Relaxed surfaces of Ru2Si3 (P-4c2)

Miller indices refer to the conventional cell with roughly a = 5.6 Å, c = 8.9 Å. A slab's termination, or an adsorbate's site, needn't be the most stable one. Unless it was free, the lattice is the bulk crystal's, which may come from another functional.

A (103) slab (32 Ru and 48 Si atoms), relaxed in r2SCAN+rVV10 with the first 37 atoms held:
80
Lattice="5.5585 0 0 0 18.8764 0 0 0 26.3927" pbc="T T F"
Si 3.731 11.707 10.958
Si 4.758 17.878 11.117
Ru 2.779 6.6 11.163
Si 3.731 1.494 11.368
Si 3.912 4.468 11.364
Si 4.758 7.986 11.358
Ru 0 13.054 11.467
Ru 0 10.092 11.814
Si 1.647 3.053 12.115
Ru 2.779 16.568 12.161
Si 1.828 18.69 12.26
Si 0.801 5.985 12.42
Ru 2.779 13.583 12.465
Si 1.828 8.477 12.671
Si 1.647 11.451 12.667
Si 0.801 14.969 12.661
Ru 0 1.161 12.77
Ru 0 17.075 13.117
Si 3.912 10.036 13.417
Ru 2.779 4.675 13.463
Si 3.731 6.796 13.562
Si 4.758 12.968 13.722
Ru 2.779 1.69 13.768
Si 4.758 3.076 13.963
Si 3.731 15.46 13.973
Si 3.912 18.434 13.969
Ru 0 8.144 14.072
Ru 0 5.182 14.419
Si 1.647 17.019 14.719
Ru 2.779 11.658 14.766
Si 1.828 13.779 14.865
Si 0.801 1.075 15.024
Ru 2.779 8.673 15.07
Si 1.828 3.567 15.276
Si 1.647 6.54 15.271
Si 0.801 10.059 15.265
Ru 0 15.127 15.375
Si 1.447 16.394 7.59
Ru 2.876 14.673 8.509
Si 3.834 16.705 8.525
Si 4.503 1.276 8.808
Ru 2.759 11.758 8.786
Si 4.06 4.741 8.871
Si 4.839 12.78 8.886
Ru 0.106 17.973 8.93
Ru 0.08 14.962 9.085
Ru 2.817 2.71 9.699
Si 1.783 4.788 9.738
Si 0.848 10.952 9.827
Si 1.29 8.102 9.888
Ru 2.892 18.574 9.926
Si 0.999 1.029 10.037
Si 1.819 13.391 10.066
Si 1.661 16.405 10.089
Ru 5.543 6.083 10.223
Ru 0.006 3.09 10.371
Si 3.932 14.912 10.76
Ru 2.785 9.592 10.984
Ru 5.549 12.221 15.791
Si 3.813 5.055 15.868
Ru 2.71 18.622 16.059
Ru 2.796 15.591 16.211
Si 4.55 17.13 16.231
Si 3.731 1.858 16.276
Si 4.806 8.121 16.341
Si 3.765 10.55 16.528
Ru 0.017 3.225 16.646
Si 3.72 13.422 16.613
Ru 5.5 0.288 17.002
Si 1.164 17.037 17.182
Ru 2.937 6.72 17.321
Si 1.787 11.995 17.269
Si 0.996 5.277 17.382
Ru 2.77 3.75 17.519
Si 1.904 8.823 17.524
Si 1.654 1.68 17.645
Ru 0.063 10.107 17.732
Ru 0.122 7.242 18.255
Si 4.416 5.155 18.495
Si 3.993 8.735 18.834

A (113) slab (40 Ru and 60 Si atoms), relaxed in r2SCAN+rVV10 with the first 33 atoms held:
100
Lattice="7.8609 0 0 3.9304 14.7405 0 0 0 25.8992" pbc="T T F"
Si 7.263 6.2 10.821
Si 4.529 1.388 10.956
Si 9.591 13.279 11.039
Ru 1.965 1.76 11.062
Si 7.861 10.856 11.12
Si 10.061 8.467 11.175
Ru 3.93 14.251 11.338
Ru 5.896 12.001 11.613
Ru 3.93 9.78 11.927
Ru 5.896 7.558 12.241
Ru 3.93 5.308 12.517
Si 7.861 8.703 12.735
Si 10.061 11.092 12.68
Ru 5.896 3.058 12.793
Si 1.731 6.28 12.815
Si 8.459 3.431 12.898
Si 7.263 13.359 13.034
Si 1.345 0.837 13.107
Ru 3.93 0.837 13.107
Si 6.516 0.837 13.107
Si 3.332 3.056 13.18
Si 4.529 12.984 13.315
Si 5.661 10.135 13.398
Ru 9.826 13.357 13.421
Si 6.13 5.323 13.533
Si 3.93 7.712 13.479
Ru 7.861 11.107 13.696
Ru 9.826 8.857 13.972
Ru 7.861 6.635 14.286
Ru 1.965 4.414 14.6
Ru 7.861 2.164 14.876
Si 6.13 7.948 15.039
Si 3.93 5.559 15.093
Ru 7.844 1.166 7.345
Ru 5.947 14.088 7.695
Si 6.231 11.799 7.892
Ru 3.932 11.7 7.966
Ru 5.846 9.427 8.138
Si 9.811 12.797 8.227
Si 3.913 0.419 8.252
Si 3.144 4.904 8.373
Ru 3.946 7.122 8.399
Si 6.446 7.218 8.409
Si 9.374 7.402 8.388
Si 8.464 5.053 8.515
Si 3.492 9.424 8.553
Si 7.956 10.367 8.586
Si 1.749 1.733 8.65
Si 6.727 2.733 8.658
Ru 5.933 4.989 8.807
Si 3.955 14.027 8.766
Ru 3.985 2.746 9.085
Ru 5.913 0.42 9.334
Ru 7.897 12.791 9.42
Ru 9.853 10.713 9.925
Ru 7.876 8.494 10.197
Si 6.113 14.161 10.226
Si 4.005 11.862 10.296
Ru 1.946 6.216 10.43
Si 5.719 9.611 10.449
Si 4.504 6.632 10.532
Ru 7.89 3.952 10.633
Si 2.593 3.976 10.718
Si 5.243 4.038 10.778
Si 7.248 1.744 10.892
Si 4.513 0.264 15.225
Si 5.694 3.237 15.239
Ru 5.912 14.681 15.16
Si 11.21 14.689 15.332
Si 9.177 12.31 15.425
Si 3.267 10.211 15.536
Si 6.514 12.441 15.491
Si 8.29 9.577 15.609
Ru 3.946 12.484 15.621
Si 9.656 6.778 15.779
Ru 5.863 10.201 15.79
Si 7.952 4.554 15.934
Si 2.205 2.277 15.975
Ru 3.944 7.918 16.026
Ru 5.924 5.692 16.292
Ru 5.905 1.24 16.887
Ru 3.966 3.638 16.853
Ru 7.93 13.673 17.102
Si 7.875 2.365 17.439
Si 10.392 13.716 17.433
Si 1.929 0.133 17.539
Ru 9.853 11.434 17.458
Si 4.017 6.052 17.626
Si 7.408 6.98 17.705
Si 5.427 9.035 17.85
Si 2.481 9.2 17.844
Ru 7.871 9.291 17.805
Si 4.545 11.377 17.755
Si 7.091 11.517 17.837
Si 4.021 1.316 18.137
Si 5.891 3.561 18.059
Ru 1.91 6.991 18.086
Ru 7.879 4.695 18.245
Si 2.316 4.64 18.411
Ru 2.005 2.311 18.497

A (112) slab (48 Ru and 72 Si atoms), relaxed in r2SCAN+rVV10 with the first 44 atoms held:
120
Lattice="7.8609 0 0 0 11.8339 0 0 0 32.0479" pbc="T T F"
Si 1.731 8.907 12.987
Ru 0 4.001 13.086
Ru 3.93 9.918 13.086
Si 5.661 5.013 13.185
Si 0 6.548 13.549
Ru 1.965 1.851 13.805
Si 4.529 2.238 13.834
Ru 5.896 7.768 13.805
Si 2.2 4.218 14.079
Si 7.263 1.926 14.184
Ru 3.93 5.654 14.555
Ru 0 11.571 14.555
Si 2.585 11.571 14.555
Si 5.276 11.571 14.555
Si 7.263 9.383 14.925
Si 2.2 7.091 15.031
Ru 5.896 3.54 15.305
Si 4.529 9.071 15.276
Ru 1.965 9.457 15.305
Si 0 4.761 15.561
Si 5.661 6.296 15.925
Ru 3.93 1.391 16.024
Ru 0 7.307 16.024
Si 1.731 2.402 16.123
Si 3.93 3.937 16.487
Ru 1.965 5.158 16.742
Ru 5.896 11.075 16.742
Si 0.598 11.461 16.772
Si 6.13 1.607 17.017
Si 3.332 11.149 17.122
Ru 0 3.044 17.493
Si 1.345 8.961 17.493
Ru 3.93 8.961 17.493
Si 6.516 8.961 17.493
Si 3.332 6.772 17.863
Si 6.13 4.48 17.969
Ru 1.965 0.93 18.243
Si 0.598 6.46 18.214
Ru 5.896 6.847 18.243
Si 3.93 2.15 18.499
Si 1.731 3.685 18.863
Ru 3.93 4.697 18.962
Ru 0 10.614 18.962
Si 5.661 11.625 19.061
Ru 7.827 9.494 7.383
Si 5.793 10.609 7.46
Si 7.499 7.242 7.741
Si 7.855 0.01 7.817
Ru 1.979 7.192 7.966
Ru 5.817 1.125 8.105
Si 3.996 8.339 8.061
Si 1.947 9.553 8.52
Ru 0.142 5.046 8.701
Si 2.59 5.097 8.695
Ru 3.91 10.777 8.765
Si 7.266 2.821 8.863
Si 5.89 6.086 9.019
Si 4.547 2.834 9.279
Ru 5.892 8.596 9.415
Ru 2.003 2.982 9.538
Si 2.454 0.629 9.601
Si 7.712 10.101 9.704
Si 5.114 0.453 10.164
Ru 7.851 0.738 10.174
Ru 3.89 6.672 10.194
Si 1.328 7.092 10.159
Si 3.855 9.116 10.593
Ru 5.876 4.491 10.842
Si 0.66 4.641 10.89
Ru 1.934 10.409 10.89
Si 3.348 4.503 11.161
Si 6.032 6.884 11.373
Ru 3.96 2.248 11.54
Si 1.29 2.199 11.629
Si 6.581 2.36 11.582
Ru 7.849 8.315 11.654
Si 5.951 9.695 11.804
Si 3.106 0.184 12.192
Si 0.18 11.06 12.28
Ru 5.868 0.252 12.379
Ru 1.944 6.113 12.353
Si 3.876 7.391 12.632
Si 7.807 1.307 19.416
Ru 5.874 2.585 19.695
Ru 1.938 8.446 19.669
Si 4.11 9.472 19.768
Si 7.036 8.514 19.856
Si 2.02 10.837 20.244
Ru 3.919 0.383 20.394
Si 5.221 6.499 20.419
Si 2.651 6.338 20.466
Ru 0.029 6.45 20.508
Si 2.101 1.814 20.675
Si 7.278 4.195 20.887
Si 4.59 4.057 21.158
Ru 1.946 4.207 21.206
Ru 5.864 10.123 21.158
Si 7.785 11.416 21.455
Si 5.259 1.606 21.889
Ru 7.82 2.026 21.854
Ru 3.921 7.96 21.874
Si 1.184 8.245 21.884
Si 3.781 10.431 22.344
Si 6.384 8.069 22.447
Ru 5.934 5.716 22.51
Ru 1.962 0.102 22.633
Si 0.616 5.864 22.768
Si 1.959 2.612 23.029
Si 3.335 5.877 23.185
Ru 4.072 3.652 23.347
Ru 7.84 9.755 23.282
Si 6.52 3.601 23.353
Si 5.877 10.979 23.528
Ru 1.887 7.573 23.943
Si 0.065 0.359 23.987
Ru 5.909 1.506 24.082
Si 3.925 8.688 24.231
Si 3.569 1.456 24.306
Si 1.862 9.923 24.588
Ru 3.897 11.038 24.665

A (304) slab (64 Ru and 96 Si atoms), relaxed in r2SCAN+rVV10 with the first 78 atoms held:
160
Lattice="5.5585 0 0 0 34.6205 0 0 0 28.2152" pbc="T T F"
Ru 2.779 4.077 11.51
Ru 2.779 8.386 11.495
Si 0.801 15.248 11.471
Ru 2.779 21.387 11.51
Ru 2.779 25.696 11.495
Si 4.758 32.559 11.471
Ru 0 0.56 12.19
Ru 0 4.906 12.205
Si 3.731 10.692 12.186
Si 3.731 16.43 12.224
Ru 0 17.87 12.19
Ru 0 22.216 12.205
Si 1.828 28.002 12.186
Si 1.828 33.74 12.224
Si 1.647 12.417 12.291
Si 3.912 29.727 12.291
Si 1.647 6.485 12.484
Si 3.912 23.796 12.484
Si 4.758 2.783 12.575
Si 0.801 20.093 12.575
Ru 2.779 1.426 12.915
Si 4.758 8.288 12.891
Ru 2.779 14.427 12.931
Ru 2.779 18.736 12.915
Si 0.801 25.599 12.891
Ru 2.779 31.737 12.931
Si 1.828 3.732 13.606
Si 1.828 9.47 13.644
Ru 0 10.91 13.61
Ru 0 15.256 13.625
Si 3.731 21.042 13.606
Si 3.731 26.78 13.644
Ru 0 28.22 13.61
Ru 0 32.566 13.625
Si 3.912 5.457 13.711
Si 1.647 22.767 13.711
Si 1.647 16.836 13.904
Si 3.912 34.146 13.904
Si 4.758 13.133 13.995
Si 0.801 30.444 13.995
Si 0.801 1.328 14.311
Ru 2.779 11.776 14.336
Si 4.758 18.639 14.311
Ru 2.779 29.086 14.336
Ru 2.779 7.467 14.351
Ru 2.779 24.777 14.351
Ru 0 3.95 15.03
Ru 0 8.296 15.046
Si 1.828 14.082 15.027
Ru 0 21.26 15.03
Ru 0 25.606 15.046
Si 3.731 31.392 15.027
Si 3.731 2.51 15.065
Si 3.912 15.807 15.132
Si 1.828 19.82 15.065
Si 1.647 33.117 15.132
Si 3.912 9.876 15.324
Si 1.647 27.186 15.324
Si 0.801 6.173 15.415
Si 4.758 23.484 15.415
Si 0.801 11.679 15.731
Si 4.758 28.989 15.731
Ru 2.779 0.507 15.771
Ru 2.779 4.816 15.756
Ru 2.779 17.817 15.771
Ru 2.779 22.126 15.756
Si 3.731 7.122 16.447
Si 1.828 24.432 16.447
Ru 0 1.336 16.466
Si 3.731 12.86 16.485
Ru 0 14.3 16.45
Ru 0 18.646 16.466
Si 1.828 30.171 16.485
Ru 0 31.611 16.45
Si 1.647 8.847 16.552
Si 3.912 26.157 16.552
Si 1.647 2.916 16.745
Si 3.912 20.226 16.745
Si 3.92 2.68 7.846
Ru 5.548 4.326 8.125
Si 1.661 2.806 8.162
Si 4.395 33.712 8.442
Si 4.739 6.505 8.553
Ru 2.692 0.729 8.733
Si 1.466 29.996 8.689
Ru 2.875 4.977 8.775
Si 4.115 12.658 8.821
Si 2.06 7.361 9.207
Ru 5.492 1.507 9.313
Si 3.893 9.084 9.44
Ru 0.053 31.831 9.419
Ru 5.466 14.559 9.48
Si 3.784 30.455 9.494
Si 1.788 13.211 9.576
Si 0.907 34.03 9.757
Si 1.149 26.754 9.891
Si 4.799 16.775 9.989
Si 4.594 3.575 10.126
Si 0.964 5.223 10.06
Ru 2.838 32.737 10.124
Ru 2.778 11.089 10.157
Ru 2.767 15.435 10.208
Si 4.247 22.874 10.166
Ru 2.765 28.465 10.176
Ru 0.04 7.524 10.69
Ru 0.031 11.865 10.701
Ru 0.001 29.098 10.661
Si 3.715 0.35 10.772
Si 1.719 2.025 10.775
Si 3.658 6.148 10.823
Si 1.976 17.61 10.789
Ru 5.54 24.835 10.824
Si 0.848 9.744 10.903
Si 3.99 19.419 10.917
Si 1.777 23.415 10.941
Si 4.599 27.026 11.032
Si 1.621 30.78 11.077
Si 4.093 13.61 11.163
Si 0.941 16.48 16.451
Si 4.734 33.828 16.936
Ru 2.744 15.096 17.038
Si 0.775 22.229 17.096
Ru 2.771 32.454 17.148
Si 4.756 4.782 17.173
Ru 2.714 10.85 17.16
Ru 2.766 28.144 17.185
Si 4.293 16.839 17.482
Si 1.793 0.06 17.839
Si 3.768 1.748 17.846
Ru 5.55 24.57 17.815
Si 0.879 26.77 17.84
Ru 5.532 7.298 17.852
Si 4.605 9.529 17.858
Ru 5.506 11.694 17.852
Si 1.699 13.185 17.924
Si 3.658 23.236 17.902
Ru 0.007 28.97 17.906
Si 1.833 5.918 18.031
Si 0.656 19.932 18.287
Ru 2.794 8.147 18.47
Ru 2.589 21.303 18.522
Ru 2.715 25.418 18.47
Si 0.812 32.424 18.536
Ru 2.837 3.852 18.581
Si 4.317 30.828 18.646
Si 1.245 9.906 18.926
Si 4.234 27.229 18.955
Ru 5.3 21.884 19.071
Si 1.927 29.557 19.134
Ru 5.514 0.32 19.227
Si 0.938 2.517 19.152
Ru 0.043 4.702 19.287
Si 1.566 23.39 19.343
Si 3.903 6.258 19.366
Si 3.617 33.58 19.372
Ru 2.685 1.127 19.859
Ru 2.525 31.644 19.987
Si 4.348 2.795 20.157
Ru 5.241 32.257 20.448
Si 1.532 33.748 20.736

A (304) slab (64 Ru and 96 Si atoms), relaxed in r2SCAN+rVV10 with the first 74 atoms held:
160
Lattice="5.5585 0 0 0 34.6205 0 0 0 27.9175" pbc="T T F"
Ru 2.779 4.077 11.51
Ru 2.779 8.386 11.495
Si 0.801 15.248 11.471
Ru 2.779 21.387 11.51
Ru 2.779 25.696 11.495
Si 4.758 32.559 11.471
Ru 0 0.56 12.19
Ru 0 4.906 12.205
Si 3.731 10.692 12.186
Si 3.731 16.43 12.224
Ru 0 17.87 12.19
Ru 0 22.216 12.205
Si 1.828 28.002 12.186
Si 1.828 33.74 12.224
Si 1.647 12.417 12.291
Si 3.912 29.727 12.291
Si 1.647 6.485 12.484
Si 3.912 23.796 12.484
Si 4.758 2.783 12.575
Si 0.801 20.093 12.575
Ru 2.779 1.426 12.915
Si 4.758 8.288 12.891
Ru 2.779 14.427 12.931
Ru 2.779 18.736 12.915
Si 0.801 25.599 12.891
Ru 2.779 31.737 12.931
Si 1.828 3.732 13.606
Si 1.828 9.47 13.644
Ru 0 10.91 13.61
Ru 0 15.256 13.625
Si 3.731 21.042 13.606
Si 3.731 26.78 13.644
Ru 0 28.22 13.61
Ru 0 32.566 13.625
Si 3.912 5.457 13.711
Si 1.647 22.767 13.711
Si 1.647 16.836 13.904
Si 3.912 34.146 13.904
Si 4.758 13.133 13.995
Si 0.801 30.444 13.995
Si 0.801 1.328 14.311
Ru 2.779 11.776 14.336
Si 4.758 18.639 14.311
Ru 2.779 29.086 14.336
Ru 2.779 7.467 14.351
Ru 2.779 24.777 14.351
Ru 0 3.95 15.03
Ru 0 8.296 15.046
Si 1.828 14.082 15.027
Ru 0 21.26 15.03
Ru 0 25.606 15.046
Si 3.731 31.392 15.027
Si 3.731 2.51 15.065
Si 3.912 15.807 15.132
Si 1.828 19.82 15.065
Si 1.647 33.117 15.132
Si 3.912 9.876 15.324
Si 1.647 27.186 15.324
Si 0.801 6.173 15.415
Si 4.758 23.484 15.415
Si 0.801 11.679 15.731
Si 4.758 28.989 15.731
Ru 2.779 0.507 15.771
Ru 2.779 4.816 15.756
Ru 2.779 17.817 15.771
Ru 2.779 22.126 15.756
Si 3.731 7.122 16.447
Si 1.828 24.432 16.447
Ru 0 1.336 16.466
Si 3.731 12.86 16.485
Ru 0 14.3 16.45
Ru 0 18.646 16.466
Si 1.828 30.171 16.485
Ru 0 31.611 16.45
Si 3.924 2.631 7.826
Ru 5.521 4.278 8.116
Ru 0.168 8.497 8.061
Si 1.676 2.818 8.219
Si 4.743 6.469 8.46
Si 4.39 33.699 8.451
Si 0.855 10.662 8.645
Si 4.505 12.309 8.624
Ru 2.688 0.719 8.737
Si 1.447 29.975 8.697
Ru 2.834 5.031 8.756
Si 1.898 7.394 9.167
Ru 5.489 1.485 9.318
Si 1.919 13.311 9.442
Ru 0.046 31.818 9.419
Ru 5.467 14.422 9.483
Ru 0.146 18.753 9.452
Si 3.77 30.447 9.507
Si 4.316 9.425 9.646
Si 0.905 34.015 9.748
Si 4.778 16.683 9.884
Si 1.173 26.718 9.857
Si 4.527 22.666 10.038
Si 4.572 3.558 10.116
Si 0.927 5.214 10.063
Ru 2.732 11.193 10.105
Si 0.774 20.935 10.095
Ru 2.835 32.732 10.123
Ru 2.759 15.457 10.189
Ru 2.751 28.448 10.166
Si 1.837 17.647 10.667
Ru 5.545 29.08 10.655
Si 3.714 0.35 10.775
Si 1.703 2.025 10.795
Si 3.646 6.161 10.762
Ru 0.031 7.508 10.792
Ru 5.52 11.738 10.762
Ru 0.014 24.789 10.806
Si 4.113 19.49 10.931
Si 1.921 23.479 10.886
Si 4.582 26.978 10.868
Si 3.916 13.495 11.017
Si 1.599 30.777 11.088
Si 0.841 9.719 11.344
Si 0.879 16.466 16.397
Si 1.73 8.747 16.456
Si 3.809 26.066 16.455
Si 1.689 2.912 16.671
Si 3.909 20.256 16.823
Ru 2.739 15.107 17.036
Si 4.754 33.812 16.973
Ru 2.697 10.826 17.14
Ru 2.765 32.444 17.116
Si 4.764 4.714 17.179
Si 0.83 22.249 17.242
Ru 2.804 28.165 17.203
Si 4.239 16.902 17.582
Si 1.806 0.05 17.839
Si 3.764 1.737 17.823
Si 4.565 9.537 17.849
Ru 5.495 11.695 17.847
Si 1.828 19.14 17.814
Ru 5.481 24.561 17.753
Si 0.935 26.722 17.792
Ru 5.538 7.339 17.861
Si 1.671 13.215 17.919
Si 3.575 23.204 17.895
Ru 0.015 28.941 17.892
Si 1.806 5.893 18.044
Si 3.917 30.565 18.217
Ru 2.757 25.391 18.393
Ru 2.795 8.12 18.451
Ru 2.56 21.209 18.473
Ru 2.85 3.845 18.565
Si 0.818 32.527 18.663
Si 1.187 9.827 18.798
Si 4.385 27.022 18.829
Si 0.983 2.474 19.125
Ru 5.479 0.292 19.152
Si 1.841 29.471 19.206
Ru 0.06 4.684 19.278
Si 3.894 6.207 19.328
Si 3.576 33.535 19.334
Ru 2.738 1.076 19.785
Ru 2.566 31.532 19.871
Si 4.419 2.691 20.085

A (112) slab (32 Ru and 48 Si atoms), relaxed in r2SCAN+rVV10 with the first 32 atoms held:
80
Lattice="7.8609 0 0 0 11.8339 0 0 0 26.8905" pbc="T T F"
Si 6.13 6.829 11.141
Si 3.332 4.537 11.246
Si 1.345 2.348 11.617
Ru 3.93 2.348 11.617
Si 6.516 2.348 11.617
Ru 0 8.265 11.617
Si 3.332 0.16 11.987
Si 6.13 9.701 12.093
Si 0.598 11.682 12.338
Ru 5.896 0.234 12.367
Ru 1.965 6.151 12.367
Si 3.93 7.372 12.623
Si 1.731 8.907 12.987
Ru 0 4.001 13.086
Ru 3.93 9.918 13.086
Si 5.661 5.013 13.185
Si 0 6.548 13.549
Ru 1.965 1.851 13.805
Si 4.529 2.238 13.834
Ru 5.896 7.768 13.805
Si 2.2 4.218 14.079
Si 7.263 1.926 14.184
Ru 3.93 5.654 14.555
Ru 0 11.571 14.555
Si 2.585 11.571 14.555
Si 5.276 11.571 14.555
Si 7.263 9.383 14.925
Si 2.2 7.091 15.031
Ru 5.896 3.54 15.305
Si 4.529 9.071 15.276
Ru 1.965 9.457 15.305
Si 0 4.761 15.561
Ru 7.772 9.163 7.437
Si 5.849 10.43 7.542
Ru 1.977 7.196 8.065
Si 4.046 8.291 8.193
Si 1.991 9.627 8.25
Si 5.468 5.251 8.645
Ru 0.022 4.934 8.721
Si 2.577 5.067 8.699
Si 7.586 7.256 8.849
Ru 3.954 10.725 8.754
Si 6.995 2.773 9.131
Si 4.51 2.901 9.298
Si 2.521 0.634 9.477
Ru 2.008 2.963 9.505
Ru 5.929 8.774 9.534
Si 7.801 10.251 9.551
Si 5.716 11.611 10.016
Ru 0.049 0.813 10.22
Ru 3.966 6.668 10.203
Si 1.856 7.786 10.314
Si 3.974 9.206 10.708
Ru 5.875 4.48 10.877
Si 0.622 4.821 10.887
Ru 1.94 10.376 10.861
Si 5.619 6.354 15.935
Ru 3.907 1.34 15.988
Si 1.332 1.77 16.031
Ru 7.847 7.271 15.988
Si 3.758 3.842 16.419
Ru 5.911 10.976 16.684
Ru 1.954 5.376 16.848
Si 0.517 11.2 16.851
Si 6.097 1.529 17.119
Si 1.873 8.031 17.29
Si 3.349 11.127 17.305
Ru 0.012 3.155 17.443
Si 6.484 8.846 17.432
Ru 4.054 8.948 17.509
Si 5.885 4.343 17.729
Ru 1.867 0.931 18.107
Si 0.065 5.602 18.15
Si 3.591 6.652 18.19
Ru 5.913 6.743 18.186
Si 3.93 1.96 18.448
Si 1.934 3.347 18.608
Ru 3.89 4.44 18.838
Si 7.815 1.287 19.273
Ru 5.922 2.568 19.324

A (101) slab (24 Ru and 36 Si atoms), relaxed in r2SCAN+rVV10 with the first 23 atoms held:
60
Lattice="5.5585 0 0 0 10.4472 0 0 0 28.3811" pbc="T T F"
Ru 0 6.405 11.697
Si 1.647 8.008 11.758
Si 4.758 9.849 11.916
Ru 0 2.097 12.272
Si 4.758 4.352 12.352
Si 1.828 0.675 12.502
Ru 2.779 3.054 12.873
Si 3.912 7.156 13.114
Si 1.828 5.432 13.245
Ru 2.779 9.234 13.475
Si 3.912 1.305 14.111
Ru 0 10.15 14.05
Si 0.801 3.147 14.27
Ru 0 5.842 14.626
Si 0.801 8.097 14.705
Si 3.731 4.42 14.856
Ru 2.779 6.799 15.227
Si 1.647 0.453 15.468
Si 3.731 9.177 15.598
Ru 2.779 2.532 15.828
Ru 0 3.448 16.403
Si 1.647 5.05 16.465
Si 4.758 6.892 16.623
Si 3.957 3.627 7.744
Ru 0.02 5.32 7.733
Si 4.744 7.537 7.871
Si 1.693 3.805 7.973
Ru 2.898 6.027 8.319
Si 2.067 8.471 8.407
Si 3.912 10.178 8.395
Ru 2.723 1.781 8.82
Ru 5.557 2.738 9.311
Si 0.981 6.468 9.536
Si 4.616 4.866 9.836
Si 0.825 0.644 9.918
Ru 0.055 8.824 9.862
Si 3.674 7.482 10.17
Ru 2.798 9.769 10.55
Si 1.747 3.401 10.703
Si 3.748 1.699 10.852
Ru 2.8 5.556 11.185
Ru 0.009 9.542 16.97
Si 4.743 1.385 17.161
Si 1.912 8.182 17.21
Ru 2.782 0.049 17.543
Si 3.786 4.056 17.751
Si 1.829 2.364 17.936
Ru 2.771 6.219 18.173
Ru 0.013 7.124 18.77
Si 0.819 0.225 18.92
Si 0.851 4.897 18.869
Ru 5.527 2.724 19.255
Si 4.339 9.08 19.256
Si 3.613 1.472 19.623
Ru 2.683 3.7 19.801
Si 1.922 7.894 19.903
Si 4.259 5.513 19.969
Ru 2.532 10.071 20.465
Ru 5.249 0.279 20.849
Si 1.528 1.814 20.933

A (111) slab (48 Ru and 72 Si atoms), relaxed in r2SCAN+rVV10 with the first 46 atoms held:
120
Lattice="7.8609 0 0 0 19.3594 0 0 0 25.2309" pbc="T T F"
Si 6.13 0.342 10.837
Si 2.2 6.996 10.802
Ru 3.93 8.509 10.82
Si 2.2 10.022 10.837
Si 6.13 16.676 10.802
Ru 0 18.188 10.82
Si 4.529 5.034 11.169
Si 0.598 14.714 11.169
Ru 1.965 4.657 11.259
Ru 5.896 14.337 11.259
Si 7.263 4.844 11.598
Si 3.332 14.523 11.598
Ru 3.93 0.85 11.717
Ru 0 10.53 11.717
Si 5.661 9.536 11.93
Si 1.731 19.216 11.93
Si 0 7.962 12.049
Si 3.93 17.642 12.049
Ru 5.896 6.722 12.176
Ru 1.965 16.402 12.176
Ru 0 2.871 12.615
Si 2.585 2.871 12.615
Si 5.276 2.871 12.615
Si 1.345 12.551 12.615
Ru 3.93 12.551 12.615
Si 6.516 12.551 12.615
Ru 1.965 8.699 13.055
Ru 5.896 18.379 13.055
Si 3.93 7.459 13.182
Si 0 17.139 13.182
Si 1.731 5.886 13.3
Si 5.661 15.565 13.3
Ru 3.93 4.892 13.513
Ru 0 14.572 13.513
Si 7.263 0.898 13.633
Si 3.332 10.578 13.633
Ru 1.965 1.084 13.972
Ru 5.896 10.764 13.972
Si 4.529 0.708 14.061
Si 0.598 10.387 14.061
Si 6.13 5.4 14.394
Ru 0 6.913 14.411
Si 6.13 8.426 14.429
Si 2.2 15.08 14.394
Ru 3.93 16.593 14.411
Si 2.2 18.105 14.429
Si 1.907 18.488 7.321
Ru 3.9 0.375 7.448
Si 4.045 17.262 7.544
Si 0.203 7.326 7.64
Si 2.579 2.363 7.844
Ru 5.925 6.367 7.805
Ru 1.961 16.111 7.783
Ru 0.126 2.593 8.244
Si 5.757 1.504 8.299
Si 4.05 9.695 8.334
Ru 3.971 12.186 8.294
Si 7.824 0.134 8.353
Si 1.988 10.931 8.436
Si 3.682 6.821 8.552
Ru 1.971 8.506 8.643
Si 7.607 16.509 8.631
Ru 5.936 18.185 8.669
Si 6.551 4.456 8.854
Si 1.424 4.557 8.931
Si 2.645 14.15 8.87
Si 5.385 14.172 8.918
Ru 3.888 4.508 8.978
Ru 0.022 14.235 9.024
Ru 1.966 0.631 9.537
Ru 5.882 10.304 9.586
Si 5.825 7.75 9.651
Si 0.018 9.146 9.687
Si 3.956 18.794 9.688
Si 1.88 17.323 9.758
Ru 3.979 16.214 9.927
Ru 0.057 6.517 9.95
Si 7.263 12.198 9.978
Si 3.348 2.604 10.213
Ru 5.887 2.752 10.388
Ru 1.921 12.389 10.351
Si 0.585 2.359 10.47
Si 4.62 12.141 10.47
Ru 5.887 2.99 14.843
Si 0.585 3.383 14.761
Si 4.62 12.96 14.761
Ru 1.921 12.712 14.879
Si 3.348 3.138 15.018
Ru 3.979 8.887 15.304
Si 7.263 12.904 15.253
Ru 0.057 18.584 15.281
Si 3.956 6.307 15.543
Si 1.88 7.778 15.473
Si 0.018 15.955 15.544
Ru 5.882 14.797 15.645
Si 5.825 17.351 15.579
Ru 1.966 5.111 15.694
Ru 0.022 10.867 16.206
Si 1.424 1.185 16.3
Ru 3.888 1.234 16.253
Si 5.385 10.929 16.313
Si 6.551 1.285 16.377
Si 2.645 10.951 16.361
Ru 5.936 6.916 16.562
Si 7.607 8.593 16.6
Ru 1.971 16.595 16.588
Si 3.682 18.281 16.679
Si 1.988 14.17 16.795
Si 5.757 4.238 16.932
Si 7.824 5.608 16.877
Ru 3.971 12.915 16.937
Si 4.05 15.406 16.896
Ru 0.126 3.149 16.986
Si 2.579 3.379 17.387
Ru 1.961 8.99 17.448
Ru 5.925 18.735 17.426
Si 0.203 17.775 17.591
Si 4.045 7.839 17.687
Ru 3.9 5.367 17.783
Si 1.907 6.613 17.91
